Relaxed structures from a DFT study of interstitial H in amorphous In-Ga-Zn oxide (In:Ga:Zn = 1:1:2)

They can include metastable forms and reference structures, such as a clean host or a free molecule. Learned potentials proposed many of the starting structures, and made any amorphous part.

A periodic cell (Ga18HIn18O90Zn36, charge -1), relaxed in r2SCAN:
163
Lattice="12.7258 0 0 0 12.7258 0 0 0 12.7258" pbc="T T T"
Zn 6.257 10.103 0.024
In 3.491 2.183 0.111
Zn 10.849 7.237 0.135
O 7.19 11.766 0.069
O 4.352 4.043 0.211
Ga 0.704 8.851 0.319
O 12.471 1.054 0.372
O 9.912 2.443 0.418
O 9.996 12.217 0.365
O 7.598 7.917 0.471
Zn 0.781 5.559 0.578
O 12.371 10.344 0.798
O 2.352 8.418 0.877
Ga 8.302 3.136 1.016
O 12.615 7.31 1.005
In 0.974 12.144 1.079
O 7.025 1.794 1.157
O 12.274 4.286 1.325
O 2.231 1.205 1.429
Zn 3.597 9.733 1.486
Zn 8.493 11.596 1.528
O 2.561 5.495 1.578
Zn 10.77 0.919 1.65
O 9.503 9.793 1.705
Zn 0.439 2.511 1.757
O 5.639 5.881 1.912
Ga 8.782 8.111 1.933
O 5.61 9.734 1.88
Ga 4.237 4.658 2.063
O 10.229 6.893 2.087
Zn 10.687 4.946 2.35
Zn 2.393 7.228 2.437
O 2.414 11.006 2.388
O 8.923 4.057 2.505
O 4.453 2.808 2.642
In 11.185 10.675 2.629
O 4.984 12.671 2.74
Zn 3.131 0.093 2.832
Zn 6.031 1.532 2.854
Zn 12.02 7.458 2.882
In 5.717 7.749 2.861
O 11.686 1.969 2.995
O 0.012 12.1 2.974
O 10.003 12.336 3.071
Ga 5.782 11.088 3.171
O 7.504 11.643 3.241
O 3.744 8.278 3.258
O 7.72 7.856 3.39
O 1.475 2.872 3.505
O 12.008 9.143 3.753
O 1.01 6.862 3.895
Ga 3.268 2.968 4.037
O 3.464 4.85 3.996
Ga 8.059 3.753 4.073
Zn 0.256 1.009 4.214
O 7.238 2.095 4.215
In 1.04 4.79 4.154
O 11.581 4.838 4.163
In 1.175 10.749 4.194
Ga 8.899 11.769 4.402
O 2.096 0.056 4.547
Zn 10.972 2.922 4.475
O 5.275 10.387 4.752
O 7.037 5.005 4.859
O 5.575 7.376 5.054
In 7.677 6.96 5.311
In 4.007 8.812 5.323
O 9.414 10.279 5.338
O 9.287 3.149 5.379
Zn 4.395 5.858 5.366
O 1.959 9.286 5.437
O 3.35 2.333 5.731
Zn 10.98 5.813 5.706
Ga 1.339 7.523 5.701
O 12.392 10.963 5.652
O 12.061 1.889 5.835
O 9.736 7.246 5.767
In 11.223 9.169 5.784
O 8.849 0.1 5.95
Ga 8.071 1.769 5.937
Ga 3.001 0.538 6.074
O 1.298 4.561 6.187
O 2.981 7.046 6.425
O 12.37 7.349 6.395
O 4.704 0.008 6.549
Zn 5.696 11.125 6.469
Zn 6.465 4.077 6.556
Zn 10.687 1.069 6.865
O 6.637 2.195 6.988
Zn 12.717 3.354 7.024
O 4.794 4.87 6.95
In 2.983 3.808 7.304
O 11.096 4.573 7.34
O 4.458 9.685 7.266
In 9.147 10.993 7.336
Zn 0.237 11.652 7.317
O 7.446 7.446 7.381
O 1.952 12.67 7.444
O 7.984 4.832 7.571
O 7.094 10.47 7.63
Zn 9.301 7.699 7.722
Ga 5.401 1.122 7.848
O 9.242 2.01 7.84
O 10.41 9.345 7.785
O 11.128 12.224 7.844
Zn 6.135 8.746 7.876
Ga 9.47 3.863 8.026
Zn 11.937 6.316 8.15
O 1.27 2.879 8.43
Zn 3.453 6.727 8.378
In 2.889 10.277 8.412
O 4.018 2.144 8.47
O 0.879 10.316 8.59
In 6.723 5.88 8.905
O 5.274 7.367 8.993
O 6.341 0.201 9.094
O 0.751 6.1 9.112
Zn 8.081 1.076 9.16
O 3.197 4.928 9.163
O 10.382 6.927 9.182
In 2.296 1.088 9.254
O 8.852 11.936 9.271
O 2.922 8.416 9.594
Zn 6.985 11.124 9.564
Ga 10.664 12.257 9.618
H 8.75 9.128 9.675
O 3.404 11.863 9.75
Zn 10.508 9.018 9.833
O 9.341 4.065 9.883
O 6.11 4.166 9.942
Zn 4.355 3.525 9.983
In 1.33 4.301 10.097
O 0.578 0.292 10.171
Zn 1.327 7.412 10.363
O 10.713 1.094 10.536
Ga 9.589 5.804 10.458
O 11.269 10.802 10.543
In 0.664 10.875 10.569
O 7.858 6.532 10.659
Zn 7.657 3.474 10.795
In 4.676 8.495 10.758
O 6.544 9.614 10.753
O 2.801 2.575 10.882
O 7.71 1.511 11.159
O 12.584 3.258 11.201
Zn 8.182 8.459 11.196
O 0.476 8.869 11.237
Ga 12.398 1.449 11.269
O 1.678 5.803 11.618
Ga 3.717 11.738 11.556
O 10.112 8.65 11.811
Zn 9.413 0.921 11.94
O 10.59 5.602 11.947
O 4.887 6.874 11.98
O 1.958 11.51 12.111
O 4.691 0.528 12.185
O 4.332 10.125 12.189
Ga 6.545 0.699 12.431
Zn 11.155 3.826 12.383
Zn 3.429 5.723 12.364
Zn 10.574 10.442 12.449
O 7.72 4.354 12.539
In 6.645 6.073 12.692

A periodic cell (Ga18HIn18O90Zn36, charge -1), relaxed in HSE06:
163
Lattice="12.7258 0 0 0 12.7258 0 0 0 12.7258" pbc="T T T"
Zn 6.225 10.145 0.023
In 3.472 2.162 0.074
Zn 10.841 7.237 0.129
O 7.186 11.782 0.083
O 4.331 4.003 0.235
Ga 0.708 8.862 0.316
O 12.481 1.051 0.374
O 9.907 2.448 0.416
O 9.993 12.216 0.361
O 7.62 7.884 0.492
Zn 0.792 5.575 0.583
O 12.376 10.351 0.798
O 2.339 8.429 0.901
Ga 8.302 3.136 1.02
O 12.611 7.324 0.991
In 0.981 12.15 1.082
O 7.021 1.802 1.155
O 12.271 4.296 1.315
O 2.244 1.207 1.42
Zn 3.594 9.726 1.512
Zn 8.502 11.582 1.531
Zn 10.776 0.914 1.646
O 2.576 5.504 1.568
O 9.51 9.784 1.716
Zn 0.426 2.523 1.765
O 5.624 5.883 1.916
O 5.609 9.736 1.886
Ga 8.787 8.109 1.951
Ga 4.232 4.646 2.068
O 10.233 6.895 2.086
Zn 10.684 4.949 2.352
Zn 2.402 7.222 2.446
O 2.41 11.018 2.389
O 8.919 4.051 2.511
In 11.191 10.671 2.619
O 4.462 2.828 2.693
Zn 3.14 0.096 2.827
O 4.993 12.666 2.766
Zn 6.02 1.543 2.853
Zn 12.023 7.475 2.869
In 5.724 7.743 2.865
O 11.684 1.963 2.998
O 0.013 12.092 2.969
O 10.011 12.319 3.067
Ga 5.793 11.085 3.18
O 3.764 8.27 3.253
O 7.516 11.623 3.25
O 7.715 7.847 3.397
O 1.471 2.897 3.501
O 11.989 9.15 3.753
O 1.003 6.852 3.89
O 3.434 4.868 3.995
Ga 3.253 2.994 4.052
Ga 8.057 3.75 4.078
Zn 0.249 1.009 4.218
O 7.239 2.097 4.211
In 1.025 4.793 4.175
O 11.577 4.835 4.165
In 1.179 10.77 4.192
Ga 8.91 11.769 4.401
O 2.095 0.064 4.546
Zn 10.974 2.921 4.482
O 5.277 10.381 4.755
O 7.051 5.004 4.871
O 5.574 7.377 5.053
In 7.673 6.953 5.311
In 4.01 8.814 5.311
O 9.433 10.296 5.347
O 9.279 3.138 5.377
Zn 4.375 5.869 5.364
O 1.971 9.28 5.375
O 3.332 2.342 5.733
Zn 10.968 5.81 5.706
Ga 1.336 7.54 5.68
O 12.424 10.943 5.662
O 12.047 1.889 5.84
O 9.727 7.241 5.756
In 11.231 9.183 5.782
O 8.848 0.105 5.942
Ga 8.059 1.766 5.927
Ga 2.985 0.555 6.077
O 1.288 4.553 6.191
O 2.971 7.067 6.419
O 12.374 7.364 6.385
Zn 5.671 11.124 6.475
O 4.677 0.005 6.56
Zn 6.446 4.08 6.568
Zn 10.664 1.061 6.862
O 4.759 4.855 6.93
O 6.625 2.186 6.971
Zn 12.707 3.349 7.031
In 2.963 3.8 7.304
O 11.081 4.577 7.34
O 4.449 9.668 7.264
In 9.143 10.986 7.332
Zn 0.254 11.658 7.324
O 1.906 0.029 7.436
O 7.452 7.435 7.369
O 7.966 4.822 7.588
O 7.093 10.466 7.618
Zn 9.307 7.705 7.706
Ga 5.395 1.118 7.843
O 9.233 2.014 7.845
O 10.409 9.352 7.768
O 11.134 12.224 7.84
Zn 6.143 8.733 7.853
Ga 9.458 3.862 8.027
Zn 11.943 6.324 8.14
O 1.263 2.894 8.44
Zn 3.492 6.71 8.361
O 4.012 2.138 8.464
In 2.924 10.222 8.469
O 0.927 10.332 8.598
In 6.753 5.888 8.929
O 5.3 7.36 8.997
O 6.34 0.191 9.077
O 3.18 4.924 9.147
In 2.283 1.1 9.244
Zn 8.076 1.063 9.16
O 0.717 6.094 9.151
O 10.382 6.935 9.172
O 8.861 11.929 9.256
Zn 6.997 11.11 9.549
O 2.958 8.387 9.615
H 8.74 9.136 9.648
Ga 10.669 12.251 9.607
O 3.397 11.848 9.746
Zn 10.5 9.02 9.826
Zn 4.353 3.53 9.945
O 9.333 4.077 9.879
O 6.109 4.177 9.936
In 1.323 4.304 10.096
O 0.593 0.294 10.183
Ga 9.603 5.811 10.447
Zn 1.345 7.4 10.381
O 10.722 1.074 10.54
O 11.284 10.803 10.528
In 0.671 10.885 10.566
O 7.875 6.532 10.661
Zn 7.65 3.489 10.806
In 4.708 8.468 10.771
O 6.546 9.612 10.768
O 2.803 2.567 10.866
O 7.703 1.514 11.157
O 12.591 3.247 11.196
Zn 8.184 8.455 11.204
O 0.513 8.886 11.237
Ga 12.401 1.443 11.272
O 1.698 5.785 11.62
Ga 3.707 11.731 11.55
O 10.111 8.662 11.808
Zn 9.415 0.93 11.938
O 10.587 5.604 11.939
O 4.91 6.847 11.975
O 1.952 11.523 12.111
O 4.69 0.518 12.179
O 4.321 10.115 12.171
Ga 6.543 0.709 12.434
Zn 11.165 3.832 12.373
Zn 3.447 5.701 12.375
Zn 10.593 10.451 12.437
O 7.701 4.354 12.556
In 6.657 6.075 12.723

A periodic cell (Ga18HIn18O90Zn36, charge +1), relaxed in r2SCAN:
163
Lattice="12.7258 0 0 0 12.7258 0 0 0 12.7258" pbc="T T T"
In 6.563 5.978 0.052
Zn 10.787 7.261 0.127
Zn 6.278 10.188 0.05
O 7.24 11.809 0.063
In 3.496 2.215 0.162
O 4.321 4.109 0.22
Ga 0.702 8.799 0.17
O 12.47 1.032 0.364
O 9.908 2.433 0.446
O 10.007 12.2 0.388
O 7.594 7.771 0.595
O 12.38 10.289 0.719
Zn 0.714 5.529 0.756
O 2.356 8.383 0.757
O 12.588 7.316 0.943
Ga 8.303 3.134 1.045
In 0.97 12.106 1.06
O 7.014 1.811 1.184
O 2.222 1.167 1.43
O 12.221 4.222 1.371
Zn 3.594 9.71 1.439
O 2.532 5.535 1.577
O 9.502 9.728 1.635
Zn 8.505 11.587 1.559
Zn 10.76 0.877 1.668
Zn 0.411 2.446 1.773
O 5.625 9.728 1.869
O 5.593 5.872 1.982
Ga 8.793 8.062 2.018
Ga 4.195 4.647 2.095
O 10.249 6.866 2.094
Zn 10.651 4.914 2.398
Zn 2.369 7.28 2.422
O 2.397 10.955 2.363
O 8.877 4.063 2.547
O 4.399 2.765 2.586
In 11.183 10.616 2.567
Zn 3.114 0.029 2.822
O 4.973 12.655 2.778
Zn 6.012 1.52 2.864
Zn 12.026 7.456 2.851
In 5.746 7.771 2.876
O 12.719 12.046 2.949
O 11.653 1.913 3.018
O 10.007 12.251 3.096
O 3.751 8.281 3.222
Ga 5.788 11.076 3.172
O 7.519 11.597 3.263
O 1.433 2.839 3.507
O 7.737 7.858 3.476
O 11.972 9.115 3.759
O 0.989 6.827 3.868
Ga 3.227 2.882 4.001
O 3.434 4.772 3.984
Ga 8.01 3.752 4.116
Zn 0.216 0.947 4.22
O 7.195 2.092 4.241
In 1.008 4.754 4.178
O 11.556 4.794 4.204
In 1.127 10.699 4.177
Ga 8.908 11.711 4.441
Zn 10.922 2.874 4.483
O 2.061 12.716 4.555
O 5.294 10.354 4.742
O 6.984 4.998 4.922
O 5.569 7.372 5.076
Zn 4.437 5.812 5.253
In 3.989 8.804 5.307
O 9.253 3.139 5.412
In 7.665 6.945 5.382
O 1.942 9.253 5.395
O 9.388 10.229 5.422
O 3.33 2.24 5.701
Zn 10.974 5.787 5.734
Ga 1.325 7.506 5.668
O 12.361 10.881 5.681
O 12.025 1.831 5.837
O 9.739 7.233 5.832
In 11.181 9.111 5.817
Ga 8.037 1.744 5.948
O 8.835 0.077 5.971
Ga 2.998 0.442 6.066
O 1.267 4.517 6.212
O 2.979 7.007 6.346
O 12.384 7.323 6.438
Zn 5.749 11.079 6.444
Zn 6.434 4.074 6.641
O 4.675 12.646 6.636
Zn 10.65 1.016 6.874
O 4.719 4.886 6.934
O 6.605 2.18 7.007
Zn 12.674 3.285 6.997
O 4.451 9.682 7.229
In 2.953 3.697 7.255
O 11.106 4.561 7.39
In 9.147 10.968 7.394
Zn 0.199 11.51 7.358
O 7.459 7.465 7.461
O 1.992 12.499 7.48
O 7.98 4.836 7.598
O 7.093 10.443 7.688
Zn 9.333 7.66 7.784
Ga 5.395 1.086 7.882
O 9.231 1.986 7.868
Zn 6.074 8.73 7.861
O 11.126 12.182 7.869
Ga 9.457 3.837 8.046
O 10.38 9.316 7.96
Zn 3.719 6.417 8.094
Zn 11.996 6.224 8.186
In 2.987 10.596 8.338
O 1.234 2.82 8.413
O 4.012 2.144 8.462
O 0.931 10.15 8.618
In 6.782 5.919 8.971
O 5.207 7.327 8.992
O 6.351 0.195 9.134
O 3.132 4.86 9.12
Zn 8.097 1.055 9.2
O 10.447 6.929 9.231
In 2.305 1.112 9.295
O 0.756 6.294 9.305
O 8.856 11.885 9.333
Zn 1.363 8.08 9.543
Zn 6.977 11.131 9.601
Ga 10.664 12.238 9.643
O 3.025 8.976 9.749
O 3.466 12.055 9.788
O 9.331 4.071 9.899
Zn 10.988 8.874 9.905
Zn 4.351 3.531 9.991
O 6.093 4.211 9.974
In 1.32 4.239 10.053
O 0.583 0.289 10.168
O 10.699 1.08 10.548
Ga 9.616 5.796 10.483
O 11.319 10.811 10.562
In 0.711 10.901 10.571
O 7.91 6.577 10.657
Zn 7.646 3.474 10.803
In 4.733 8.531 10.763
O 6.704 9.553 10.767
O 2.794 2.61 10.908
O 0.325 8.802 11.076
O 7.716 1.525 11.174
O 12.557 3.258 11.168
H 1.201 6.349 11.165
Ga 12.383 1.443 11.268
Zn 8.133 8.379 11.461
Ga 3.745 11.784 11.579
O 1.599 5.649 11.718
O 10.041 8.659 11.678
Zn 9.41 0.913 11.966
O 10.611 5.603 11.97
O 4.893 6.903 11.99
O 1.992 11.457 12.112
O 4.698 0.569 12.236
O 4.422 10.187 12.177
Zn 11.142 3.811 12.397
Zn 10.559 10.446 12.412
Ga 6.549 0.733 12.45
O 7.732 4.348 12.55
Zn 3.409 5.842 12.458

A periodic cell (Ga18HIn18O90Zn36, charge +1), relaxed in HSE06:
163
Lattice="12.7258 0 0 0 12.7258 0 0 0 12.7258" pbc="T T T"
In 3.478 2.194 0.129
In 6.561 5.992 0.09
Zn 10.788 7.264 0.12
Zn 6.246 10.213 0.05
O 7.226 11.816 0.079
O 4.293 4.069 0.248
Ga 0.705 8.814 0.191
O 12.48 1.03 0.364
O 9.899 2.445 0.436
O 9.998 12.206 0.383
O 7.608 7.759 0.597
Zn 0.719 5.547 0.745
O 12.38 10.302 0.734
O 2.345 8.394 0.79
O 12.585 7.327 0.943
Ga 8.298 3.139 1.042
In 0.974 12.116 1.074
O 7.01 1.819 1.18
O 2.234 1.173 1.425
O 12.219 4.238 1.356
Zn 3.588 9.705 1.471
O 2.536 5.541 1.574
O 9.51 9.723 1.645
Zn 8.51 11.577 1.559
Zn 10.762 0.877 1.66
Zn 0.395 2.465 1.777
O 5.619 9.726 1.878
O 5.564 5.882 1.984
Ga 8.792 8.065 2.024
Ga 4.18 4.636 2.104
O 10.245 6.873 2.089
Zn 10.649 4.922 2.394
Zn 2.375 7.272 2.437
O 2.389 10.968 2.37
O 8.877 4.06 2.543
O 4.404 2.781 2.641
In 11.187 10.614 2.568
Zn 3.125 0.031 2.819
Zn 12.022 7.468 2.849
O 4.983 12.648 2.802
Zn 6.001 1.531 2.861
In 5.74 7.77 2.891
O 11.652 1.909 3.016
O 12.722 12.039 2.956
O 10.014 12.238 3.092
O 3.759 8.275 3.233
Ga 5.8 11.071 3.181
O 7.529 11.58 3.269
O 1.425 2.863 3.507
O 7.725 7.85 3.47
O 11.951 9.119 3.762
O 0.981 6.821 3.875
Ga 3.209 2.903 4.021
O 3.405 4.789 3.988
Ga 8.019 3.752 4.113
Zn 0.214 0.953 4.221
O 7.197 2.101 4.232
In 0.997 4.759 4.199
O 11.555 4.798 4.205
In 1.131 10.718 4.186
Ga 8.916 11.714 4.438
Zn 10.934 2.877 4.488
O 2.064 12.72 4.559
O 5.311 10.335 4.744
O 7.018 5.006 4.925
O 5.565 7.369 5.077
Zn 4.403 5.828 5.263
In 3.993 8.809 5.307
O 9.253 3.124 5.402
In 7.665 6.949 5.374
O 1.954 9.251 5.356
O 9.407 10.247 5.428
O 3.296 2.243 5.708
Zn 10.974 5.784 5.745
Ga 1.324 7.523 5.659
O 12.39 10.85 5.701
O 12.019 1.831 5.843
O 9.741 7.234 5.813
In 11.182 9.115 5.815
Ga 8.029 1.744 5.927
O 8.83 0.082 5.962
Ga 3.001 0.441 6.068
O 1.265 4.509 6.217
O 2.972 7.024 6.349
O 12.391 7.334 6.442
Zn 5.735 11.083 6.445
Zn 6.438 4.09 6.637
O 4.695 12.674 6.595
Zn 10.635 1.013 6.872
O 4.702 4.871 6.919
O 6.613 2.189 6.994
Zn 12.673 3.279 7.006
O 4.442 9.692 7.227
In 2.943 3.689 7.255
O 11.105 4.564 7.398
O 7.462 7.458 7.439
In 9.139 10.966 7.386
Zn 0.209 11.501 7.375
O 2.017 12.485 7.483
O 7.98 4.837 7.611
O 7.094 10.436 7.678
Zn 9.338 7.65 7.761
Zn 6.075 8.721 7.842
Ga 5.404 1.095 7.858
O 9.236 1.993 7.877
O 10.361 9.323 7.949
O 11.132 12.183 7.865
Ga 9.455 3.838 8.054
Zn 3.738 6.409 8.091
Zn 12.016 6.231 8.197
O 4.01 2.128 8.449
O 1.24 2.807 8.415
In 2.991 10.571 8.367
O 0.95 10.161 8.65
In 6.8 5.922 8.978
O 5.231 7.318 8.986
O 6.35 0.192 9.105
O 3.12 4.848 9.102
Zn 8.092 1.051 9.196
O 10.452 6.937 9.217
In 2.312 1.097 9.284
O 8.859 11.883 9.313
O 0.75 6.282 9.354
Zn 1.365 8.073 9.602
Zn 6.979 11.126 9.582
Ga 10.662 12.237 9.63
O 3.058 8.922 9.725
O 3.457 12.037 9.796
Zn 4.358 3.526 9.949
O 9.327 4.083 9.9
O 6.098 4.211 9.948
Zn 10.943 8.896 9.889
In 1.331 4.208 10.052
O 0.597 0.292 10.171
Ga 9.627 5.808 10.468
O 10.709 1.063 10.551
O 7.929 6.587 10.635
O 11.319 10.816 10.553
In 0.7 10.916 10.585
Zn 7.639 3.492 10.815
In 4.748 8.512 10.765
O 6.692 9.554 10.772
O 2.803 2.592 10.888
H 1.209 6.282 11.12
O 0.351 8.839 11.106
O 7.705 1.529 11.172
O 12.564 3.245 11.159
Ga 12.388 1.434 11.268
Zn 8.126 8.374 11.464
Ga 3.734 11.775 11.584
O 1.613 5.62 11.711
O 10.036 8.672 11.673
Zn 9.41 0.928 11.961
O 10.604 5.61 11.961
O 4.904 6.877 11.973
O 1.98 11.476 12.119
O 4.696 0.56 12.234
O 4.405 10.174 12.165
Zn 11.15 3.819 12.38
Zn 10.571 10.455 12.412
Ga 6.547 0.738 12.455
Zn 3.42 5.815 12.46
O 7.696 4.356 12.566

A periodic cell (Ga18HIn18O90Zn36, charge +1), relaxed in r2SCAN:
163
Lattice="12.7258 0 0 0 12.7258 0 0 0 12.7258" pbc="T T T"
Zn 6.25 10.152 0.035
In 6.578 5.996 0.071
Zn 10.786 7.277 0.121
O 7.202 11.785 0.066
In 3.468 2.172 0.163
Ga 0.671 8.828 0.234
O 4.182 4.112 0.272
O 12.465 1.037 0.371
O 9.912 2.442 0.425
O 9.99 12.214 0.389
Zn 0.754 5.564 0.548
O 7.581 7.804 0.573
O 12.359 10.322 0.744
O 2.337 8.411 0.786
Ga 8.308 3.13 1.033
O 12.574 7.323 0.964
In 0.963 12.122 1.075
O 6.993 1.821 1.159
O 12.272 4.267 1.326
O 2.198 1.185 1.456
Zn 3.572 9.712 1.491
Zn 8.489 11.595 1.546
O 9.505 9.749 1.636
Zn 10.763 0.902 1.672
Zn 0.424 2.482 1.762
O 2.256 5.386 1.894
O 5.498 5.9 1.949
O 5.58 9.738 1.87
Ga 8.779 8.088 2.003
Ga 4.09 4.684 2.119
O 10.228 6.889 2.088
Zn 10.692 4.935 2.349
Zn 2.343 7.288 2.386
O 2.392 10.982 2.39
O 8.92 4.075 2.51
O 4.373 2.796 2.621
In 11.177 10.657 2.587
Zn 3.123 0.058 2.839
O 4.981 12.676 2.762
Zn 5.996 1.563 2.855
Zn 12.001 7.495 2.857
In 5.707 7.765 2.888
O 11.672 1.959 3.001
O 12.719 12.091 2.966
O 9.995 12.29 3.092
O 3.715 8.277 3.246
Ga 5.777 11.09 3.175
O 7.515 11.581 3.252
O 7.705 7.879 3.449
O 1.445 2.836 3.59
O 11.967 9.155 3.768
In 1.118 4.87 3.857
O 0.983 6.959 3.906
Ga 3.248 2.911 4.079
Ga 8.072 3.761 4.083
O 3.472 4.794 4.078
O 11.65 4.845 4.145
Zn 0.275 1.033 4.207
O 7.223 2.114 4.207
In 1.129 10.762 4.205
Ga 8.899 11.722 4.429
Zn 11.001 2.943 4.483
O 2.088 0.036 4.561
O 5.294 10.369 4.754
O 7.061 5.019 4.88
O 5.558 7.375 5.086
In 4.008 8.819 5.317
O 9.299 3.132 5.382
Zn 4.387 5.86 5.4
In 7.685 6.967 5.351
O 9.381 10.242 5.412
O 1.989 9.366 5.482
Zn 11.029 5.819 5.674
Ga 1.315 7.645 5.665
O 12.361 10.907 5.696
O 12.061 1.87 5.847
O 3.331 2.288 5.779
O 9.767 7.241 5.806
In 11.175 9.142 5.824
Ga 8.062 1.754 5.911
O 8.844 0.085 5.958
Ga 3.007 0.474 6.091
O 1.328 4.544 6.142
O 2.901 7.007 6.426
O 12.386 7.347 6.427
Zn 5.718 11.091 6.476
Zn 6.501 4.077 6.561
O 4.718 12.7 6.565
H 1.264 5.367 6.653
Zn 10.661 1.036 6.844
O 6.642 2.187 6.981
O 4.821 4.869 6.981
Zn 12.7 3.257 7.062
O 11.135 4.553 7.339
O 4.456 9.661 7.268
Zn 0.223 11.625 7.339
In 3.122 3.704 7.381
O 7.481 7.442 7.418
In 9.145 10.992 7.385
O 1.968 12.602 7.47
O 8.005 4.824 7.598
O 7.095 10.447 7.678
Ga 5.446 1.081 7.848
Zn 9.334 7.658 7.766
O 9.253 1.991 7.861
Zn 6.132 8.723 7.853
O 11.115 12.208 7.857
Ga 9.488 3.838 8.031
O 10.36 9.327 7.952
Zn 11.935 6.27 8.177
O 1.335 2.868 8.39
Zn 3.453 6.707 8.373
In 2.873 10.271 8.385
O 4.074 2.092 8.527
O 0.86 10.276 8.614
In 6.733 5.865 8.93
O 0.837 6.047 9.005
O 5.272 7.346 8.972
O 6.369 0.187 9.121
Zn 8.115 1.056 9.189
O 3.247 4.897 9.222
O 10.453 6.954 9.235
In 2.329 1.047 9.273
O 8.864 11.884 9.336
O 2.934 8.409 9.604
Zn 6.983 11.125 9.6
Ga 10.675 12.245 9.635
O 3.391 11.84 9.757
O 9.378 4.068 9.891
Zn 10.98 8.917 9.883
Zn 4.402 3.462 10.043
O 6.123 4.174 10.011
In 1.35 4.26 10.093
O 0.607 0.301 10.194
Zn 1.35 7.393 10.295
O 10.717 1.087 10.542
Ga 9.609 5.803 10.471
O 7.905 6.568 10.614
O 11.32 10.82 10.575
In 0.708 10.893 10.578
In 4.735 8.489 10.719
Zn 7.701 3.472 10.805
O 6.703 9.55 10.754
O 2.819 2.559 10.906
O 0.33 8.799 11.132
O 7.721 1.515 11.169
O 12.584 3.261 11.185
Ga 12.396 1.449 11.277
Zn 8.133 8.367 11.414
O 1.672 5.809 11.604
Ga 3.732 11.733 11.557
O 10.036 8.67 11.664
O 4.922 6.846 11.927
Zn 9.422 0.917 11.954
O 10.612 5.619 11.957
Zn 3.48 5.661 12.075
O 4.396 10.107 12.107
O 1.987 11.434 12.139
O 4.682 0.53 12.204
Ga 6.543 0.716 12.436
Zn 11.152 3.826 12.386
Zn 10.536 10.453 12.422
O 7.726 4.356 12.554
